Relaxed structures: C2/m AlNbO4(001) on Pm-3m BaSnO3(100)

3 cells of AlNbO4(001) on 4 of BaSnO3(100), with [130] along [010]; the film is strained by +3.5% and −3.7% in the plane and +0.6% along its normal. The learned potential PET-MAD placed the film on the substrate, for up to three pairs of terminations. DFT then relaxed up to 6 Å on each side of the interface, with the rest of the substrate held and the rest of the film rigid, and the same atoms of each slab alone.

The interface (18 Al, 20 Ba, 18 Nb, 132 O and 20 Sn atoms), relaxed in r2SCAN+rVV10:
208
Lattice="8.2465 0 0 0 8.2465 0 0 0 51.2" pbc="T T F"
O 2.059 2.06 6.694
O 6.182 2.06 6.694
O 2.059 6.183 6.694
O 6.182 6.183 6.694
Ba 0.001 4.122 6.818
Ba 4.125 4.122 6.818
Ba 0.001 8.245 6.818
Ba 4.125 8.245 6.818
Sn 2.061 2.059 8.733
Sn 6.184 2.059 8.733
Sn 2.061 6.183 8.733
Sn 6.184 6.183 8.733
O 0 2.06 8.754
O 4.123 2.06 8.754
O 2.062 4.122 8.755
O 6.185 4.122 8.755
O 0 6.183 8.754
O 4.123 6.183 8.754
O 2.062 8.245 8.755
O 6.185 8.245 8.755
O 2.061 2.062 10.804
O 6.184 2.062 10.804
Ba 4.121 4.12 10.833
Ba 8.244 4.12 10.833
O 2.061 6.185 10.804
O 6.184 6.185 10.804
Ba 4.121 8.244 10.833
Ba 8.244 8.244 10.833
O 2.062 0 12.867
O 6.185 0 12.867
O 0 2.062 12.867
Sn 2.062 2.062 12.867
O 4.123 2.062 12.867
Sn 6.185 2.062 12.867
O 2.062 4.123 12.867
O 6.185 4.123 12.867
O 0 6.185 12.867
Sn 2.062 6.185 12.867
O 4.123 6.185 12.867
Sn 6.185 6.185 12.867
Ba 0 0 14.929
Ba 4.123 0 14.929
O 2.062 2.062 14.929
O 6.185 2.062 14.929
Ba 0 4.123 14.929
Ba 4.123 4.123 14.929
O 2.062 6.185 14.929
O 6.185 6.185 14.929
O 2.062 0 16.99
O 6.185 0 16.99
O 0 2.062 16.99
Sn 2.062 2.062 16.99
O 4.123 2.062 16.99
Sn 6.185 2.062 16.99
O 2.062 4.123 16.99
O 6.185 4.123 16.99
O 0 6.185 16.99
Sn 2.062 6.185 16.99
O 4.123 6.185 16.99
Sn 6.185 6.185 16.99
Ba 0 0 19.052
Ba 4.123 0 19.052
O 2.062 2.062 19.052
O 6.185 2.062 19.052
Ba 0 4.123 19.052
Ba 4.123 4.123 19.052
O 2.062 6.185 19.052
O 6.185 6.185 19.052
O 0.009 2.049 21.119
Sn 2.07 2.069 21.1
O 4.117 2.07 21.064
Sn 6.179 2.062 21.085
O 2.043 4.135 21.095
O 6.205 4.134 21.089
O 0.012 6.203 21.137
Sn 2.067 6.178 21.144
O 4.114 6.175 21.147
Sn 6.181 6.188 21.103
O 6.177 8.24 21.085
O 2.08 8.235 21.163
O 2.132 2.141 23.144
O 6.118 2.076 23.094
Ba 0.012 0.027 23.164
Ba 4.132 0.031 23.226
Ba 4.13 4.097 23.226
Ba 8.224 4.114 23.168
O 6.178 6.178 23.157
O 2.067 6.08 23.332
O 0.021 2.116 24.889
O 6.288 8.241 24.994
O 4.118 2.026 25.139
Sn 6.212 2.07 25.128
O 6.127 4.144 25.056
Sn 2.044 2.041 25.169
Sn 6.22 6.208 25.172
O 2.014 8.211 25.195
Sn 2.034 6.208 25.405
O 2.256 4.147 25.582
O 8.183 6.072 25.668
O 4.248 6.232 25.762
O 6.402 1.822 27.161
O 1.73 2.272 27.208
Al 2.346 3.942 27.536
O 1.576 5.551 27.548
O 6.252 6.987 27.513
O 4.082 4.497 27.74
Al 4.517 6.298 27.669
O 3.298 7.555 27.651
O 0.423 8.024 27.776
Al 7.02 0.359 27.863
O 6.935 4.383 27.871
Nb 7.984 5.862 28.02
Nb 2.2 0.612 28.188
O 3.931 1.838 28.34
Nb 5.284 3.06 28.291
O 1.943 3.723 29.426
O 4.656 6.398 29.525
O 7.005 0.94 29.554
O 7.941 6.09 29.826
O 2.148 0.485 29.963
O 5.428 3.361 30.032
Nb 1.962 3.631 31.233
Nb 7.419 0.88 31.343
Nb 4.709 6.37 31.315
O 0.823 1.988 31.507
O 3.639 4.686 31.517
O 6.389 7.437 31.547
Al 7.732 6.124 31.672
Al 2.191 0.63 31.751
Al 4.981 3.391 31.767
O 3.369 2.206 31.903
O 0.755 4.866 31.915
O 6.205 2.074 32.043
O 6.15 4.967 31.963
O 3.485 7.617 31.955
O 0.621 7.721 31.955
O 7.546 0.775 33.642
O 2.048 3.524 33.642
O 4.797 6.273 33.642
O 2.15 0.697 33.683
O 4.899 3.446 33.683
O 7.648 6.195 33.683
Al 3.322 2.275 33.897
Al 6.071 5.024 33.897
Al 0.574 7.773 33.897
O 4.655 0.954 34.078
O 7.404 3.703 34.078
O 1.906 6.452 34.078
Nb 6.343 2.024 34.293
Nb 0.846 4.773 34.293
Nb 3.595 7.521 34.293
O 3.191 2.389 35.73
O 5.94 5.138 35.73
O 0.442 7.887 35.73
O 6.444 1.918 36.082
O 0.946 4.666 36.082
O 3.695 7.415 36.082
Nb 3.295 2.283 37.518
Nb 6.044 5.032 37.518
Nb 0.546 7.78 37.518
O 2.229 0.602 37.733
O 4.978 3.351 37.733
O 7.727 6.1 37.733
Al 6.317 2.035 37.915
Al 0.82 4.784 37.915
Al 3.568 7.533 37.915
O 4.735 0.858 38.127
O 7.484 3.607 38.127
O 1.986 6.356 38.127
O 7.591 0.784 38.172
O 2.094 3.533 38.172
O 4.843 6.282 38.172
O 3.406 2.181 39.834
O 6.155 4.93 39.834
O 0.657 7.679 39.834
O 6.242 2.102 39.884
O 0.744 4.85 39.884
O 3.493 7.599 39.884
Al 4.67 0.929 40.111
Al 7.419 3.678 40.111
Al 1.922 6.427 40.111
O 0.499 2.352 40.269
O 3.248 5.101 40.269
O 5.997 7.85 40.269
Nb 7.684 0.667 40.461
Nb 2.186 3.416 40.461
Nb 4.935 6.165 40.461
O 4.535 1.065 41.962
O 7.283 3.814 41.962
O 1.786 6.563 41.962
O 7.802 0.547 42.243
O 2.304 3.296 42.243
O 5.053 6.045 42.243
Nb 4.644 0.955 43.75
Nb 7.393 3.704 43.75
Nb 1.895 6.453 43.75
Al 7.705 0.647 44.027
Al 2.207 3.396 44.027
Al 4.956 6.145 44.027
O 6.355 1.991 44.106
O 0.857 4.74 44.106
O 3.606 7.489 44.106
O 0.552 2.299 44.269
O 3.301 5.048 44.269
O 6.05 7.797 44.269
O 3.44 2.159 44.487
O 6.189 4.908 44.487
O 0.691 7.657 44.487

The strained slab of C2/m AlNbO4(001) alone (18 Al, 18 Nb and 72 O atoms), relaxed in r2SCAN+rVV10:
108
Lattice="8.2465 0 0 0 8.2465 0 0 0 30.24" pbc="T T F"
O 1.592 2.211 6.528
O 6.551 2.248 6.512
O 0.773 5.049 6.545
O 3.318 7.417 6.539
O 3.679 4.532 6.761
O 6.151 7.474 6.794
O 6.091 5.071 6.908
O 0.378 7.959 6.899
Al 2.01 3.867 6.995
Al 4.652 6.299 7.01
Al 7.107 0.698 7.067
Nb 2.334 0.598 7.256
O 3.958 1.784 7.29
Nb 5.154 3.206 7.347
Nb 7.718 6.133 7.274
O 7.232 1.004 8.816
O 1.888 3.796 8.783
O 4.551 6.431 8.799
O 2.251 0.465 9.061
O 5.295 3.35 9.136
O 7.85 6.027 9.063
Nb 7.456 0.893 10.594
Nb 1.972 3.642 10.57
Nb 4.708 6.382 10.58
O 0.885 1.967 10.753
O 3.653 4.696 10.792
O 6.389 7.452 10.766
Al 2.218 0.625 10.894
Al 5 3.39 10.933
Al 7.723 6.128 10.92
O 3.397 2.205 11.134
O 6.233 2.114 11.25
O 0.744 4.878 11.204
O 6.159 4.966 11.177
O 3.487 7.628 11.204
O 0.643 7.707 11.161
O 2.158 0.704 12.913
O 7.554 0.781 12.872
O 2.056 3.53 12.872
O 4.907 3.452 12.913
O 7.655 6.201 12.913
O 4.805 6.279 12.872
Al 3.33 2.281 13.127
Al 6.079 5.03 13.127
Al 0.581 7.779 13.127
O 4.662 0.96 13.308
O 7.411 3.709 13.308
O 1.913 6.458 13.308
Nb 6.351 2.03 13.523
Nb 0.853 4.779 13.523
Nb 3.602 7.528 13.523
O 3.199 2.395 14.96
O 5.947 5.144 14.96
O 0.45 7.893 14.96
O 6.451 1.924 15.312
O 0.954 4.673 15.312
O 3.703 7.421 15.312
Nb 3.302 2.289 16.748
Nb 6.051 5.038 16.748
Nb 0.553 7.787 16.748
O 2.237 0.609 16.963
O 4.986 3.357 16.963
O 7.734 6.106 16.963
Al 6.325 2.042 17.145
Al 0.827 4.79 17.145
Al 3.576 7.539 17.145
O 7.599 0.79 17.402
O 4.743 0.864 17.357
O 2.101 3.539 17.402
O 7.492 3.613 17.357
O 4.85 6.288 17.402
O 1.994 6.362 17.357
O 6.25 2.108 19.114
O 3.414 2.187 19.064
O 0.752 4.857 19.114
O 6.163 4.936 19.064
O 3.501 7.605 19.114
O 0.665 7.685 19.064
Al 4.678 0.936 19.341
Al 7.427 3.684 19.341
Al 1.929 6.433 19.341
O 0.507 2.358 19.499
O 3.256 5.107 19.499
O 6.005 7.856 19.499
Nb 7.691 0.673 19.691
Nb 2.194 3.422 19.691
Nb 4.942 6.171 19.691
O 4.542 1.071 21.192
O 7.291 3.82 21.192
O 1.793 6.569 21.192
O 7.81 0.553 21.473
O 2.312 3.302 21.473
O 5.061 6.051 21.473
Nb 4.652 0.962 22.98
Nb 7.4 3.71 22.98
Nb 1.903 6.459 22.98
Al 7.712 0.654 23.257
O 6.363 1.998 23.336
Al 2.214 3.402 23.257
O 0.865 4.746 23.336
Al 4.963 6.151 23.257
O 3.614 7.495 23.336
O 0.559 2.305 23.499
O 3.308 5.054 23.499
O 6.057 7.803 23.499
O 3.448 2.165 23.717
O 6.197 4.914 23.717
O 0.699 7.663 23.717

The interface (18 Al, 20 Ba, 18 Nb, 132 O and 20 Sn atoms), relaxed in r2SCAN+rVV10:
208
Lattice="8.2465 0 0 0 8.2465 0 0 0 51.2" pbc="T T F"
Sn 2.06 2.06 6.586
O 4.122 2.059 6.568
Sn 6.183 2.06 6.586
O 8.245 2.059 6.568
O 2.064 4.122 6.568
O 6.187 4.122 6.568
Sn 2.06 6.184 6.586
O 4.122 6.182 6.568
Sn 6.183 6.184 6.586
O 8.245 6.182 6.568
O 2.064 8.245 6.568
O 6.187 8.245 6.568
O 2.062 2.061 8.612
O 6.185 2.061 8.612
Ba 4.122 4.12 8.559
Ba 8.245 4.12 8.559
O 2.062 6.184 8.612
O 6.185 6.184 8.612
Ba 4.122 8.243 8.559
Ba 8.245 8.243 8.559
O 0.001 2.061 10.668
Sn 2.062 2.06 10.674
O 4.124 2.061 10.668
Sn 6.186 2.06 10.674
O 2.064 4.122 10.669
O 6.187 4.122 10.669
O 0.001 6.184 10.668
Sn 2.062 6.183 10.674
O 4.124 6.184 10.668
Sn 6.186 6.183 10.674
O 2.064 8.245 10.669
O 6.187 8.245 10.669
Ba 0 0 12.729
Ba 4.123 0 12.729
O 2.062 2.062 12.729
O 6.185 2.062 12.729
Ba 0 4.123 12.729
Ba 4.123 4.123 12.729
O 2.062 6.185 12.729
O 6.185 6.185 12.729
O 2.062 0 14.791
O 6.185 0 14.791
O 0 2.062 14.791
Sn 2.062 2.062 14.791
O 4.123 2.062 14.791
Sn 6.185 2.062 14.791
O 2.062 4.123 14.791
O 6.185 4.123 14.791
O 0 6.185 14.791
Sn 2.062 6.185 14.791
O 4.123 6.185 14.791
Sn 6.185 6.185 14.791
Ba 0 0 16.852
Ba 4.123 0 16.852
O 2.062 2.062 16.852
O 6.185 2.062 16.852
Ba 0 4.123 16.852
Ba 4.123 4.123 16.852
O 2.062 6.185 16.852
O 6.185 6.185 16.852
O 2.062 0 18.914
O 6.185 0 18.914
O 0 2.062 18.914
Sn 2.062 2.062 18.914
O 4.123 2.062 18.914
Sn 6.185 2.062 18.914
O 2.062 4.123 18.914
O 6.185 4.123 18.914
O 0 6.185 18.914
Sn 2.062 6.185 18.914
O 4.123 6.185 18.914
Sn 6.185 6.185 18.914
Ba 4.132 0.004 20.963
Ba 8.241 0.002 20.956
O 2.083 2.064 20.974
O 6.164 2.08 20.975
Ba 4.135 4.12 20.958
Ba 8.238 4.126 20.954
O 2.059 6.193 20.952
O 6.194 6.165 20.99
O 2.081 0.008 22.96
O 6.168 0.015 23.04
Sn 2.055 2.073 23.038
O 8.215 2.053 22.995
O 2.058 4.133 22.956
Sn 2.081 6.191 22.995
O 4.143 6.162 22.983
O 8.24 6.186 23
Sn 6.19 2.046 23.063
O 4.157 2.106 23.1
O 6.197 4.101 23.147
Sn 6.177 6.201 23.088
Ba 0.033 4.154 24.927
O 2.001 2.097 25.039
Ba 4.064 4.235 24.983
O 2.11 6.186 25.01
Ba 0.094 8.103 24.956
Ba 4.001 0.061 25.055
O 6.186 6.227 25.145
O 6.288 1.94 25.244
Al 6.287 1.794 27.005
O 4.568 2.107 27.346
O 4.46 7.098 27.411
O 7.108 0.207 27.524
O 7.77 2.683 27.524
O 7.807 5.433 27.467
O 1.698 7.971 27.464
O 2.337 4.936 27.704
O 5.11 4.691 27.907
Nb 6.21 6.385 27.944
Al 2.83 6.668 27.929
O 1.857 2.575 28.135
Al 0.65 4.102 28.061
Nb 0.645 1.051 28.257
Nb 3.716 3.484 28.333
O 5.896 1.605 29.69
O 6.315 6.48 29.747
O 2.914 6.803 29.692
O 0.382 4.194 29.773
O 0.691 0.802 30.015
O 3.645 3.56 30.105
Nb 5.932 1.318 31.407
Nb 3.178 6.773 31.481
O 4.858 7.836 31.549
Nb 0.44 4.032 31.555
O 7.643 2.369 31.711
O 2.139 5.085 31.732
Al 6.204 6.551 31.738
Al 0.674 1.011 31.873
Al 3.46 3.761 31.901
O 4.633 5.369 32.048
O 7.358 8.094 32.042
O 1.877 2.585 32.089
O 7.44 5.296 32.09
O 1.966 8.022 32.12
O 4.718 2.516 32.165
O 0.629 1.098 33.829
O 6.025 1.176 33.788
O 3.378 3.847 33.829
O 0.527 3.925 33.788
O 6.127 6.596 33.829
O 3.276 6.674 33.788
Al 1.802 2.676 34.043
Al 4.55 5.425 34.043
Al 7.299 8.174 34.043
O 3.134 1.355 34.224
O 5.883 4.104 34.224
O 0.385 6.853 34.224
Nb 4.822 2.425 34.439
Nb 7.571 5.173 34.439
Nb 2.074 7.922 34.439
O 7.168 0.041 35.876
O 1.67 2.79 35.876
O 4.419 5.539 35.876
O 4.923 2.318 36.228
O 7.672 5.067 36.228
O 2.174 7.816 36.228
Nb 1.774 2.683 37.664
Nb 4.523 5.432 37.664
Nb 7.271 8.181 37.664
O 0.708 1.003 37.879
O 3.457 3.752 37.879
O 6.206 6.501 37.879
Al 4.796 2.436 38.061
Al 7.545 5.185 38.061
Al 2.048 7.934 38.061
O 6.071 1.185 38.318
O 3.214 1.259 38.273
O 0.573 3.934 38.318
O 5.963 4.008 38.273
O 3.322 6.683 38.318
O 0.465 6.757 38.273
O 4.721 2.502 40.03
O 1.885 2.582 39.98
O 4.634 5.331 39.98
O 7.47 5.251 40.03
O 1.972 8 40.03
O 7.383 8.079 39.98
Al 3.15 1.33 40.257
Al 5.898 4.079 40.257
Al 0.401 6.828 40.257
O 4.476 0.004 40.415
O 7.225 2.753 40.415
O 1.727 5.502 40.415
Nb 6.163 1.068 40.607
Nb 0.665 3.817 40.607
Nb 3.414 6.565 40.607
O 3.014 1.466 42.108
O 5.763 4.215 42.108
O 0.265 6.964 42.108
O 6.281 0.948 42.389
O 0.783 3.697 42.389
O 3.532 6.446 42.389
Nb 3.123 1.356 43.896
Nb 5.872 4.105 43.896
Nb 0.374 6.854 43.896
Al 6.184 1.048 44.173
Al 0.686 3.797 44.173
Al 3.435 6.546 44.173
O 4.834 2.392 44.252
O 7.583 5.141 44.252
O 2.085 7.89 44.252
O 7.277 2.7 44.415
O 1.78 5.449 44.415
O 4.529 8.197 44.415
O 1.919 2.559 44.633
O 4.668 5.308 44.633
O 7.417 8.057 44.633
